Relaxed surfaces of PtAg (P-6m2)

Miller indices refer to the conventional cell with roughly a = 2.8 Å, c = 4.8 Å. A slab's termination, or an adsorbate's site, needn't be the most stable one. Unless it was free, the lattice is the bulk crystal's, which may come from another functional.

A (0001) slab (3 Ag and 3 Pt atoms), relaxed in r2SCAN with the first 2 atoms held:
6
Lattice="2.7832 0 0 -1.3916 2.4103 0 0 0 26.3706" pbc="T T F"
Pt 0 0 11.988
Ag 0 1.607 14.382
Pt 0 0 7.221
Ag 0 1.607 9.583
Pt 0 0 16.776
Ag 0 1.607 19.182

A (10-10) slab (6 Ag and 6 Pt atoms), relaxed in r2SCAN with the first 4 atoms held:
12
Lattice="2.7832 0 0 0 4.7882 0 0 0 27.2551" pbc="T T F"
Pt 0 0 12.021
Ag 1.392 2.394 12.824
Pt 1.392 0 14.431
Ag 0 2.394 15.234
Pt 0 0 7.481
Ag 1.392 2.394 7.533
Pt 1.392 0 9.744
Ag 0 2.394 10.22
Pt 0 0 16.812
Ag 1.392 2.394 17.674
Pt 1.392 0 19.194
Ag 0 2.394 20.111

A (10-11) slab (7 Ag and 7 Pt atoms), relaxed in r2SCAN with the first 6 atoms held:
14
Lattice="2.7832 0 0 1.3916 5.3607 0 0 0 27.6765" pbc="T T F"
Ag 2.783 4.97 11.506
Pt 2.783 2.109 11.865
Ag 1.392 3.887 13.659
Pt 1.392 1.026 14.018
Ag 2.783 2.803 15.812
Pt 1.392 5.303 16.171
Ag 1.392 1.786 7.066
Pt 2.783 4.201 7.693
Ag 2.783 0.714 9.275
Pt 1.392 3.162 9.768
Ag 1.392 1.674 18.004
Pt 2.783 4.257 18.289
Ag 2.783 0.632 20.336
Pt 1.392 3.158 20.313

A (20-21) slab (13 Ag and 13 Pt atoms), relaxed in r2SCAN with the first 10 atoms held:
26
Lattice="2.7832 0 0 1.3916 9.8751 0 0 0 28.6194" pbc="T T F"
Pt 1.392 8.699 11.875
Ag 2.783 6.181 12.07
Pt 2.783 3.467 13.044
Ag 1.392 0.949 13.238
Pt 2.783 8.11 14.212
Ag 1.392 5.592 14.407
Pt 1.392 2.878 15.381
Ag 2.783 0.361 15.576
Pt 1.392 7.522 16.55
Ag 2.783 5.004 16.745
Ag 2.783 7.157 7.226
Pt 1.392 9.619 7.434
Ag 1.392 2.122 8.093
Pt 2.783 4.546 8.52
Ag 1.392 6.735 9.643
Pt 2.783 9.226 9.657
Ag 2.783 1.577 10.711
Pt 1.392 4.025 10.774
Pt 2.783 2.27 17.684
Ag 2.783 9.622 17.995
Pt 2.783 6.967 18.844
Ag 1.392 4.365 19.068
Pt 1.392 1.695 20.004
Ag 1.392 9.076 20.489
Pt 1.392 6.284 21.042
Ag 2.783 3.781 21.456
